Relaxed structures from a DFT study of In at the Σ11 (332)[1-10] symmetric tilt grain boundary in bcc Mo

They can include metastable forms and reference structures, such as a clean host or a free molecule. Learned potentials proposed many of the starting structures, and made any amorphous part.

A periodic cell (InMo151), relaxed in r2SCAN with the first 24 atoms held:
152
Lattice="8.9117 5.225 0 -8.9117 5.225 0 0 0 25.9668" pbc="T T T"
Mo 0 1.098 0.653
Mo -4.456 6.323 0.653
Mo 0 6.323 0.653
Mo 4.456 6.323 0.653
Mo -6.684 4.911 0.96
Mo -2.228 4.911 0.96
Mo 2.228 4.911 0.96
Mo 6.684 4.911 0.96
Mo -4.456 3.46 1.868
Mo 0 3.46 1.868
Mo 4.456 3.46 1.868
Mo 0 8.685 1.868
Mo 0 0.848 24.099
Mo -4.456 6.073 24.099
Mo 0 6.073 24.099
Mo 4.456 6.073 24.099
Mo -2.228 2.299 25.007
Mo 2.228 2.299 25.007
Mo -2.228 7.524 25.007
Mo 2.228 7.524 25.007
Mo -4.456 3.711 25.314
Mo 0 3.711 25.314
Mo 4.456 3.711 25.314
Mo 0 8.936 25.314
Mo -2.229 2.03 2.449
Mo 2.227 2.03 2.452
Mo -2.229 7.253 2.451
Mo 2.227 7.255 2.454
Mo 0.001 0.586 3.146
Mo -4.456 5.811 3.147
Mo 0.001 5.811 3.147
Mo 4.455 5.811 3.146
Mo -6.683 4.402 3.78
Mo -2.228 4.401 3.783
Mo 2.227 4.401 3.781
Mo 6.685 4.402 3.78
Mo -4.454 2.969 4.49
Mo -0.003 2.969 4.488
Mo 4.459 2.971 4.49
Mo -0.005 8.196 4.491
Mo -2.226 1.544 5.134
Mo 2.23 1.548 5.136
Mo -2.227 6.771 5.139
Mo 2.231 6.774 5.136
Mo 0.004 0.117 5.813
Mo -4.458 5.343 5.814
Mo 0.003 5.343 5.816
Mo 4.455 5.342 5.814
Mo -2.225 3.921 6.49
Mo 2.226 3.914 6.482
Mo -2.226 9.14 6.492
Mo 2.232 9.138 6.481
Mo -0.002 2.491 7.156
Mo -4.455 7.713 7.155
Mo 0.007 7.713 7.154
Mo 4.465 7.716 7.156
Mo -6.68 6.285 7.839
Mo -2.227 6.281 7.832
Mo 2.229 6.285 7.839
Mo 6.686 6.288 7.832
Mo -4.455 4.864 8.486
Mo 0.006 4.864 8.488
Mo 4.449 4.865 8.47
Mo 0.014 10.089 8.471
Mo -2.223 3.432 9.193
Mo 2.219 3.421 9.182
Mo 2.246 8.646 9.182
Mo -2.224 8.67 9.162
Mo -0.006 2.027 9.827
Mo -4.445 7.245 9.816
Mo -0.005 7.245 9.815
Mo 4.47 7.251 9.826
Mo -6.684 5.8 10.522
Mo -2.224 5.797 10.538
Mo 2.238 5.8 10.523
Mo 6.689 5.788 10.512
Mo -4.447 4.376 11.108
Mo 0.001 4.376 11.107
Mo 4.414 4.382 11.074
Mo 0.051 9.607 11.075
Mo -2.225 2.93 12.036
Mo 2.197 2.893 12.002
Mo 2.264 8.119 11.997
In -2.225 8.282 12.243
Mo -0.026 1.508 12.33
Mo -4.53 6.723 12.344
Mo 0.079 6.724 12.344
Mo 4.488 6.734 12.329
Mo -4.472 4.131 13.632
Mo 0.015 4.133 13.631
Mo 4.419 4.141 13.645
Mo 0.04 9.365 13.647
Mo -2.228 5.522 13.94
Mo -6.688 5.564 13.973
Mo 2.234 5.564 13.974
Mo 6.686 5.589 14.022
Mo 0.01 1.779 14.855
Mo -4.449 6.988 14.876
Mo -0.008 6.987 14.875
Mo 4.447 7.003 14.854
Mo -2.227 3.207 15.428
Mo 2.232 3.199 15.452
Mo -2.227 8.434 15.463
Mo 2.227 8.421 15.452
Mo -4.456 4.64 16.14
Mo 0.002 4.64 16.139
Mo 4.448 4.643 16.147
Mo 0.009 9.867 16.147
Mo -2.229 6.047 16.782
Mo -6.682 6.053 16.783
Mo 2.225 6.053 16.783
Mo 6.683 6.058 16.775
Mo -0.001 2.258 17.481
Mo -4.457 7.481 17.487
Mo 0.004 7.48 17.487
Mo 4.46 7.483 17.482
Mo -2.228 3.682 18.131
Mo 2.226 3.682 18.137
Mo -2.228 8.904 18.123
Mo 2.229 8.906 18.136
Mo -4.455 5.107 18.811
Mo -0.001 5.107 18.811
Mo 4.457 5.11 18.809
Mo 0.001 10.334 18.809
Mo -2.228 1.308 19.482
Mo 2.228 1.309 19.483
Mo -2.228 6.532 19.484
Mo 2.229 6.534 19.483
Mo -4.455 2.734 20.154
Mo -0.002 2.734 20.154
Mo 4.457 2.735 20.154
Mo -0.002 7.96 20.154
Mo -6.684 4.163 20.831
Mo -2.227 4.163 20.83
Mo 2.228 4.162 20.831
Mo 6.684 4.163 20.831
Mo -0.001 0.36 21.479
Mo -4.457 5.585 21.478
Mo -0.001 5.585 21.479
Mo 4.454 5.585 21.479
Mo -2.227 1.791 22.185
Mo 2.229 1.791 22.186
Mo -2.227 7.016 22.187
Mo 2.229 7.016 22.186
Mo -4.456 3.2 22.821
Mo -0.001 3.199 22.821
Mo 4.455 3.199 22.821
Mo 0 8.424 22.821
Mo -6.684 4.645 23.517
Mo -2.228 4.646 23.517
Mo 2.228 4.644 23.517
Mo 6.683 4.645 23.515

A periodic cell (InMo151), relaxed in r2SCAN with the first 24 atoms held:
152
Lattice="8.9117 5.225 0 -8.9117 5.225 0 0 0 25.9668" pbc="T T T"
Mo 0 1.098 0.653
Mo -4.456 6.323 0.653
Mo 0 6.323 0.653
Mo 4.456 6.323 0.653
Mo -6.684 4.911 0.96
Mo -2.228 4.911 0.96
Mo 2.228 4.911 0.96
Mo 6.684 4.911 0.96
Mo -4.456 3.46 1.868
Mo 0 3.46 1.868
Mo 4.456 3.46 1.868
Mo 0 8.685 1.868
Mo 0 0.848 24.099
Mo -4.456 6.073 24.099
Mo 0 6.073 24.099
Mo 4.456 6.073 24.099
Mo -2.228 2.299 25.007
Mo 2.228 2.299 25.007
Mo -2.228 7.524 25.007
Mo 2.228 7.524 25.007
Mo -4.456 3.711 25.314
Mo 0 3.711 25.314
Mo 4.456 3.711 25.314
Mo 0 8.936 25.314
Mo -2.228 7.245 2.442
Mo 2.226 7.245 2.449
Mo -2.229 2.021 2.454
Mo 2.227 2.019 2.45
Mo -0.002 0.577 3.148
Mo 4.456 5.801 3.148
Mo -4.454 5.803 3.152
Mo -0.004 5.803 3.153
Mo -6.684 4.387 3.782
Mo -2.228 4.388 3.786
Mo 2.229 4.388 3.782
Mo 6.684 4.385 3.781
Mo -4.458 2.956 4.491
Mo 0 2.955 4.492
Mo 4.456 2.953 4.489
Mo -0.001 8.178 4.489
Mo -2.227 1.528 5.142
Mo 2.225 1.526 5.137
Mo -2.226 6.752 5.144
Mo 2.233 6.751 5.136
Mo -0.004 0.097 5.814
Mo -4.457 5.317 5.817
Mo 0.002 5.319 5.817
Mo 4.462 5.322 5.815
Mo -2.228 3.89 6.486
Mo 2.222 3.891 6.492
Mo -2.227 9.114 6.486
Mo 2.235 9.114 6.492
Mo -4.459 7.689 7.143
Mo 0.008 7.69 7.144
Mo -0.001 2.462 7.161
Mo 4.462 7.686 7.159
Mo -6.691 6.245 7.828
Mo 2.239 6.245 7.829
Mo -2.228 6.261 7.821
Mo 6.686 6.25 7.848
Mo -4.433 4.833 8.492
Mo -0.019 4.835 8.492
Mo 4.468 4.834 8.481
Mo -0.006 10.06 8.48
Mo -2.225 3.358 9.22
Mo 2.236 3.383 9.169
Mo -2.225 8.614 9.198
Mo 2.229 8.609 9.17
Mo 0.005 1.971 9.83
Mo -4.5 7.225 9.793
Mo 0.047 7.226 9.794
Mo 4.457 7.196 9.83
Mo -6.697 5.752 10.517
Mo 2.249 5.752 10.517
Mo 6.688 5.73 10.579
In -2.225 5.815 10.773
Mo -4.547 4.279 11.096
Mo 0.101 4.279 11.095
Mo 4.451 4.317 11.065
Mo 0.013 9.543 11.064
Mo -2.223 2.879 12.073
Mo 2.24 2.882 12.071
Mo 2.223 8.106 12.077
Mo 0.007 1.469 12.338
Mo -4.483 6.702 12.316
Mo 0.033 6.7 12.316
Mo 4.454 6.695 12.338
Mo -2.224 8.126 12.65
Mo -4.439 4.166 13.632
Mo -0.016 4.167 13.632
Mo 4.476 4.182 13.606
Mo -0.015 9.408 13.605
Mo -6.677 5.588 13.999
Mo 2.225 5.585 13.994
Mo 6.686 5.656 14.027
Mo -2.226 5.613 14.051
Mo 0.008 1.822 14.843
Mo -4.466 7.047 14.828
Mo 0.013 7.047 14.827
Mo 4.45 7.047 14.843
Mo 2.234 3.237 15.432
Mo 2.225 8.462 15.433
Mo -2.227 3.236 15.459
Mo -2.225 8.463 15.46
Mo -4.456 4.677 16.141
Mo 0.006 4.676 16.14
Mo 4.457 4.677 16.141
Mo 0.003 9.901 16.141
Mo -6.683 6.084 16.78
Mo -2.226 6.082 16.772
Mo 2.229 6.083 16.779
Mo 6.685 6.086 16.785
Mo 0.006 2.288 17.478
Mo -4.454 7.515 17.478
Mo 0.003 7.515 17.478
Mo 4.454 7.512 17.479
Mo -2.227 3.708 18.138
Mo 2.23 3.711 18.133
Mo -2.227 8.933 18.138
Mo 2.229 8.935 18.132
Mo -4.451 5.133 18.809
Mo -0.001 5.133 18.81
Mo 4.457 5.133 18.811
Mo 0.002 10.358 18.812
Mo -2.227 1.335 19.481
Mo 2.229 1.332 19.48
Mo -2.227 6.557 19.484
Mo 2.228 6.556 19.481
Mo -4.457 2.753 20.152
Mo 0.001 2.753 20.152
Mo 4.453 2.752 20.151
Mo 0.003 7.978 20.151
Mo -6.683 4.179 20.828
Mo -2.227 4.181 20.833
Mo 2.229 4.18 20.829
Mo 6.685 4.18 20.83
Mo -0.001 0.373 21.478
Mo -4.457 5.598 21.476
Mo 0 5.598 21.477
Mo 4.455 5.598 21.478
Mo -2.227 1.803 22.186
Mo 2.229 1.802 22.185
Mo -2.227 7.029 22.185
Mo 2.229 7.027 22.186
Mo -4.457 3.208 22.821
Mo 0.001 3.207 22.82
Mo 4.455 3.207 22.821
Mo 0 8.432 22.82
Mo -6.685 4.652 23.516
Mo -2.229 4.652 23.514
Mo 2.228 4.651 23.516
Mo 6.683 4.652 23.517

A periodic cell (InMo151), relaxed in r2SCAN with the first 24 atoms held:
152
Lattice="8.9117 5.225 0 -8.9117 5.225 0 0 0 25.9668" pbc="T T T"
Mo 0 1.098 0.653
Mo -4.456 6.323 0.653
Mo 0 6.323 0.653
Mo 4.456 6.323 0.653
Mo -6.684 4.911 0.96
Mo -2.228 4.911 0.96
Mo 2.228 4.911 0.96
Mo 6.684 4.911 0.96
Mo -4.456 3.46 1.868
Mo 0 3.46 1.868
Mo 4.456 3.46 1.868
Mo 0 8.685 1.868
Mo 0 0.848 24.099
Mo -4.456 6.073 24.099
Mo 0 6.073 24.099
Mo 4.456 6.073 24.099
Mo -2.228 2.299 25.007
Mo 2.228 2.299 25.007
Mo -2.228 7.524 25.007
Mo 2.228 7.524 25.007
Mo -4.456 3.711 25.314
Mo 0 3.711 25.314
Mo 4.456 3.711 25.314
Mo 0 8.936 25.314
Mo -2.228 2.03 2.449
Mo 2.227 2.029 2.445
Mo -2.227 7.253 2.444
Mo 2.228 7.255 2.449
Mo 0.002 0.588 3.145
Mo -4.455 5.81 3.144
Mo 0.001 5.811 3.145
Mo 4.457 5.812 3.143
Mo -6.684 4.403 3.776
Mo -2.226 4.403 3.778
Mo 2.228 4.403 3.778
Mo 6.686 4.403 3.779
Mo -4.454 2.969 4.487
Mo 0.002 2.968 4.484
Mo 4.457 2.971 4.476
Mo 0 8.195 4.484
Mo -2.225 1.548 5.132
Mo 2.234 1.549 5.136
Mo -2.226 6.773 5.134
Mo 2.233 6.772 5.132
Mo 0.004 0.118 5.812
Mo -4.454 5.341 5.809
Mo 0.005 5.343 5.813
Mo 4.458 5.339 5.811
Mo -2.219 3.918 6.478
Mo 2.23 3.916 6.48
Mo -2.222 9.141 6.482
Mo 2.228 9.142 6.477
Mo -4.449 7.72 7.142
Mo 0.007 2.489 7.152
Mo 0.005 7.714 7.15
Mo 4.463 7.712 7.153
Mo -6.684 6.284 7.83
Mo -2.219 6.284 7.83
Mo 2.236 6.291 7.829
Mo 6.687 6.29 7.827
Mo -4.45 4.859 8.455
Mo 0 4.866 8.486
Mo 4.462 4.858 8.482
Mo 0.015 10.089 8.486
Mo -2.215 3.431 9.172
Mo 2.228 3.443 9.18
Mo -2.211 8.666 9.18
Mo 2.229 8.655 9.171
Mo -4.449 7.248 9.735
Mo -0.001 2.018 9.82
Mo 0.014 7.242 9.82
Mo 4.464 7.225 9.815
Mo -6.652 5.824 10.536
Mo -2.242 5.821 10.535
Mo 2.233 5.811 10.514
Mo 6.694 5.81 10.513
Mo -4.45 4.296 11.058
Mo -0.012 4.389 11.103
Mo 4.466 4.377 11.131
Mo 0.03 9.613 11.102
Mo -2.227 2.935 12.014
Mo 2.115 3.01 11.988
Mo -2.104 8.235 11.992
Mo 2.237 8.159 12.009
Mo -0.008 1.532 12.333
Mo 4.46 6.739 12.332
Mo 0.015 6.757 12.333
In -4.45 6.716 12.363
Mo -4.458 4.121 13.638
Mo -0.021 4.144 13.634
Mo 0.016 9.37 13.633
Mo 4.45 4.105 13.652
Mo -6.703 5.54 13.984
Mo -2.211 5.541 13.991
Mo 2.241 5.527 13.961
Mo 6.668 5.527 13.96
Mo -0.006 1.768 14.861
Mo -0.004 6.994 14.859
Mo 4.453 6.983 14.853
Mo -4.46 6.974 14.983
Mo -2.235 3.192 15.448
Mo 2.216 3.188 15.447
Mo -2.223 8.417 15.444
Mo 2.228 8.418 15.446
Mo -0.002 4.638 16.143
Mo 4.452 4.64 16.144
Mo -0.006 9.863 16.142
Mo -4.46 4.63 16.162
Mo -6.7 6.038 16.792
Mo -2.22 6.038 16.793
Mo 2.225 6.046 16.775
Mo 6.677 6.046 16.777
Mo -0.004 2.253 17.486
Mo -4.458 7.491 17.514
Mo -0.003 7.479 17.486
Mo 4.452 7.478 17.483
Mo -2.229 3.676 18.136
Mo 2.221 3.677 18.138
Mo -2.229 8.902 18.137
Mo 2.22 8.9 18.136
Mo -4.459 5.102 18.819
Mo 0 5.104 18.815
Mo 4.452 5.108 18.812
Mo -0.005 10.329 18.816
Mo 2.223 1.306 19.488
Mo -2.23 6.531 19.488
Mo 2.224 6.53 19.484
Mo 6.681 6.531 19.483
Mo -4.459 2.733 20.156
Mo -0.004 2.733 20.157
Mo 4.452 2.733 20.164
Mo -0.003 7.957 20.156
Mo -6.687 4.16 20.833
Mo -2.23 4.16 20.834
Mo 2.225 4.162 20.835
Mo 6.682 4.162 20.835
Mo -0.004 0.36 21.48
Mo -4.459 5.582 21.482
Mo -0.003 5.584 21.481
Mo 4.452 5.585 21.481
Mo -2.229 1.79 22.188
Mo 2.225 1.789 22.189
Mo -2.227 7.015 22.189
Mo 2.226 7.015 22.188
Mo -4.458 3.198 22.822
Mo -0.002 3.199 22.822
Mo 4.454 3.198 22.822
Mo -0.002 8.424 22.822
Mo -6.686 4.643 23.517
Mo -2.228 4.644 23.517
Mo 2.226 4.644 23.517
Mo 6.682 4.644 23.517

A periodic cell (InMo151), relaxed in r2SCAN with the first 24 atoms held:
152
Lattice="8.9117 5.225 0 -8.9117 5.225 0 0 0 25.9668" pbc="T T T"
Mo 0 1.098 0.653
Mo -4.456 6.323 0.653
Mo 0 6.323 0.653
Mo 4.456 6.323 0.653
Mo -6.684 4.911 0.96
Mo -2.228 4.911 0.96
Mo 2.228 4.911 0.96
Mo 6.684 4.911 0.96
Mo -4.456 3.46 1.868
Mo 0 3.46 1.868
Mo 4.456 3.46 1.868
Mo 0 8.685 1.868
Mo 0 0.848 24.099
Mo -4.456 6.073 24.099
Mo 0 6.073 24.099
Mo 4.456 6.073 24.099
Mo -2.228 2.299 25.007
Mo 2.228 2.299 25.007
Mo -2.228 7.524 25.007
Mo 2.228 7.524 25.007
Mo -4.456 3.711 25.314
Mo 0 3.711 25.314
Mo 4.456 3.711 25.314
Mo 0 8.936 25.314
Mo -2.228 2.011 2.447
Mo 2.226 2.007 2.44
Mo -2.228 7.233 2.442
Mo 2.226 7.234 2.445
Mo -0.001 0.562 3.147
Mo -4.456 5.788 3.15
Mo -0.001 5.787 3.147
Mo 4.455 5.79 3.143
Mo -6.683 4.368 3.78
Mo -2.227 4.369 3.781
Mo 2.23 4.37 3.783
Mo 6.682 4.368 3.782
Mo -4.459 2.928 4.485
Mo -0.002 2.93 4.485
Mo 4.453 2.927 4.483
Mo -0.001 8.155 4.487
Mo -2.224 1.496 5.14
Mo 2.223 1.496 5.135
Mo -2.222 6.722 5.137
Mo 2.225 6.721 5.138
Mo -0.004 0.059 5.811
Mo -4.456 5.281 5.813
Mo 0.003 5.285 5.813
Mo 4.456 5.289 5.804
Mo -2.228 3.856 6.481
Mo 2.223 3.85 6.485
Mo -2.225 9.075 6.485
Mo 2.227 9.082 6.482
Mo -4.456 7.635 7.122
Mo 4.456 7.635 7.149
Mo 0.009 2.421 7.159
Mo -0.007 7.647 7.159
Mo -6.7 6.202 7.828
Mo -2.215 6.203 7.829
Mo 2.218 6.215 7.842
Mo 6.692 6.215 7.843
Mo 4.455 4.788 8.396
Mo -4.455 4.754 8.468
Mo -0.007 4.782 8.481
Mo 0.006 10.007 8.481
Mo -2.222 3.348 9.184
Mo 2.253 3.353 9.199
Mo -2.252 8.575 9.197
Mo 2.221 8.572 9.185
Mo -4.459 7.021 9.719
Mo 0.018 1.923 9.799
Mo -0.019 7.147 9.801
Mo 4.455 7.138 9.814
Mo -6.684 5.658 10.613
Mo -2.226 5.658 10.617
Mo 2.152 5.739 10.58
Mo 6.761 5.743 10.582
Mo -4.456 4.217 11.013
Mo 0.005 4.244 11.023
In 4.46 4.157 11.032
Mo -0.005 9.468 11.022
Mo 0.018 1.482 12.307
Mo -4.45 6.697 12.288
Mo -0.006 6.706 12.309
Mo 4.459 6.686 12.312
Mo -2.235 2.849 12.569
Mo 2.209 2.856 12.607
Mo -2.19 8.08 12.609
Mo 2.256 8.072 12.567
Mo -4.443 4.277 13.55
Mo 0.005 4.27 13.567
Mo 0.018 9.496 13.565
Mo 4.466 4.258 13.659
Mo -6.67 5.703 14.094
Mo -2.221 5.703 14.095
Mo 2.229 5.698 14.095
Mo 6.704 5.698 14.09
Mo 0.007 1.909 14.814
Mo -4.447 7.132 14.819
Mo 0.011 7.135 14.814
Mo 4.465 7.139 14.804
Mo -2.223 3.309 15.446
Mo 2.242 8.535 15.445
Mo 2.229 3.303 15.462
Mo -2.21 8.528 15.461
Mo -4.448 4.74 16.143
Mo 0.009 9.964 16.149
Mo 0.007 4.738 16.15
Mo 4.464 4.752 16.171
Mo -6.678 6.147 16.795
Mo -2.22 6.147 16.794
Mo 2.234 6.15 16.795
Mo 6.692 6.15 16.794
Mo 0.005 2.346 17.483
Mo -4.449 7.57 17.484
Mo 0.01 7.571 17.483
Mo 4.463 7.576 17.48
Mo -2.222 3.761 18.142
Mo 2.233 3.761 18.146
Mo -2.222 8.986 18.145
Mo 2.234 8.986 18.142
Mo -4.45 5.182 18.819
Mo 0.005 5.181 18.819
Mo 4.461 5.183 18.824
Mo 0.005 10.406 18.819
Mo -2.224 1.377 19.493
Mo 2.231 1.376 19.491
Mo -2.224 6.601 19.491
Mo 2.232 6.603 19.494
Mo -4.453 2.792 20.156
Mo 0.002 2.79 20.156
Mo 4.459 2.789 20.158
Mo 0.004 8.015 20.155
Mo -6.681 4.213 20.836
Mo -2.226 4.213 20.836
Mo 2.229 4.213 20.838
Mo 6.688 4.213 20.838
Mo 0.001 0.398 21.483
Mo -4.455 5.624 21.483
Mo 0 5.624 21.484
Mo 4.457 5.624 21.484
Mo -2.227 1.825 22.188
Mo 2.229 1.824 22.188
Mo -2.225 7.05 22.188
Mo 2.23 7.05 22.188
Mo -4.455 3.223 22.824
Mo 0 3.222 22.823
Mo 4.456 3.223 22.823
Mo 0.002 8.448 22.824
Mo -6.683 4.664 23.518
Mo -2.228 4.664 23.518
Mo 2.228 4.663 23.518
Mo 6.684 4.663 23.517

A periodic cell (InMo151), relaxed in r2SCAN with the first 24 atoms held:
152
Lattice="8.9117 5.225 0 -8.9117 5.225 0 0 0 25.9668" pbc="T T T"
Mo 0 1.098 0.653
Mo -4.456 6.323 0.653
Mo 0 6.323 0.653
Mo 4.456 6.323 0.653
Mo -6.684 4.911 0.96
Mo -2.228 4.911 0.96
Mo 2.228 4.911 0.96
Mo 6.684 4.911 0.96
Mo -4.456 3.46 1.868
Mo 0 3.46 1.868
Mo 4.456 3.46 1.868
Mo 0 8.685 1.868
Mo 0 0.848 24.099
Mo -4.456 6.073 24.099
Mo 0 6.073 24.099
Mo 4.456 6.073 24.099
Mo -2.228 2.299 25.007
Mo 2.228 2.299 25.007
Mo -2.228 7.524 25.007
Mo 2.228 7.524 25.007
Mo -4.456 3.711 25.314
Mo 0 3.711 25.314
Mo 4.456 3.711 25.314
Mo 0 8.936 25.314
Mo -2.229 2.018 2.454
Mo 2.227 2.021 2.45
Mo -2.229 7.248 2.454
Mo 2.229 7.245 2.451
Mo -4.459 5.802 3.147
Mo 0.003 5.803 3.148
Mo 0.002 0.576 3.151
Mo 4.454 5.801 3.151
Mo -6.682 4.386 3.781
Mo -2.227 4.39 3.785
Mo 2.227 4.386 3.781
Mo 6.685 4.387 3.785
Mo -4.453 2.956 4.492
Mo -0.003 2.956 4.49
Mo 4.455 2.951 4.488
Mo 0 8.176 4.489
Mo -2.227 1.527 5.136
Mo 2.236 1.527 5.148
Mo -2.227 6.747 5.134
Mo 2.224 6.753 5.149
Mo 0.004 0.099 5.805
Mo -4.461 5.318 5.815
Mo 0.007 5.319 5.816
Mo 4.455 5.322 5.805
Mo -2.225 3.88 6.492
Mo 2.225 3.884 6.48
Mo -2.227 9.12 6.468
Mo 2.232 9.108 6.482
Mo -0.003 2.465 7.158
Mo -4.435 7.694 7.172
Mo -0.018 7.695 7.17
Mo 4.465 7.689 7.159
Mo -6.697 6.246 7.829
Mo -2.228 6.21 7.835
Mo 2.245 6.243 7.829
Mo 6.686 6.24 7.848
Mo -4.468 4.816 8.48
Mo 0.018 4.818 8.481
Mo 4.422 4.851 8.482
Mo 0.039 10.077 8.483
Mo -2.224 3.397 9.198
Mo 2.212 3.38 9.194
Mo 2.249 8.605 9.193
In -2.225 8.594 9.381
Mo 0.003 1.992 9.832
Mo -4.558 7.152 9.818
Mo 0.107 7.151 9.816
Mo 4.459 7.216 9.831
Mo -2.225 5.738 10.533
Mo -6.684 5.744 10.572
Mo 2.234 5.743 10.573
Mo 6.688 5.857 10.623
Mo -4.45 4.291 11.096
Mo 0.002 4.291 11.095
Mo 4.468 4.328 11.066
Mo -0.004 9.552 11.064
Mo -2.223 2.907 12.073
Mo 2.237 2.873 12.108
Mo 2.224 8.094 12.108
Mo 0.016 1.479 12.347
Mo -4.434 6.695 12.297
Mo -0.022 6.695 12.299
Mo 4.444 6.703 12.345
Mo -2.226 8.089 12.628
Mo -4.467 4.177 13.629
Mo 0.014 4.179 13.628
Mo 4.469 4.18 13.607
Mo -0.011 9.407 13.604
Mo -6.678 5.596 14.007
Mo -2.227 5.59 14.023
Mo 2.228 5.595 14.002
Mo 6.686 5.661 14.038
Mo 0.009 1.831 14.841
Mo -4.461 7.053 14.812
Mo 0.007 7.053 14.813
Mo 4.449 7.055 14.84
Mo -2.227 3.247 15.443
Mo 2.237 3.241 15.441
Mo 2.221 8.466 15.442
Mo -2.225 8.458 15.451
Mo -4.453 4.681 16.14
Mo 0.003 4.681 16.139
Mo 4.457 4.679 16.139
Mo 0.002 9.903 16.138
Mo -6.68 6.089 16.778
Mo -2.227 6.089 16.773
Mo 2.226 6.089 16.778
Mo 6.684 6.089 16.782
Mo 0.005 2.291 17.477
Mo -4.452 7.517 17.476
Mo 0 7.517 17.475
Mo 4.455 7.516 17.477
Mo -2.227 3.711 18.136
Mo 2.231 3.714 18.132
Mo -2.227 8.937 18.135
Mo 2.228 8.939 18.132
Mo -4.453 5.135 18.808
Mo -0.001 5.135 18.808
Mo 4.456 5.135 18.811
Mo 0.002 10.361 18.811
Mo -2.228 1.338 19.479
Mo 2.228 1.335 19.479
Mo -2.227 6.559 19.481
Mo 2.229 6.56 19.479
Mo 4.453 2.754 20.148
Mo 0.002 7.979 20.149
Mo -4.457 2.756 20.151
Mo 0 2.756 20.151
Mo -6.683 4.181 20.829
Mo -2.228 4.183 20.832
Mo 2.228 4.181 20.829
Mo 6.685 4.181 20.828
Mo -0.001 0.375 21.476
Mo -4.457 5.601 21.476
Mo -0.001 5.6 21.476
Mo 4.454 5.599 21.476
Mo -2.227 1.804 22.184
Mo 2.229 1.803 22.184
Mo -2.227 7.031 22.184
Mo 2.228 7.029 22.185
Mo -4.457 3.208 22.82
Mo 0 3.208 22.82
Mo 4.456 3.208 22.821
Mo -0.001 8.433 22.821
Mo -6.685 4.653 23.514
Mo -2.229 4.652 23.514
Mo 2.227 4.651 23.514
Mo 6.682 4.652 23.516
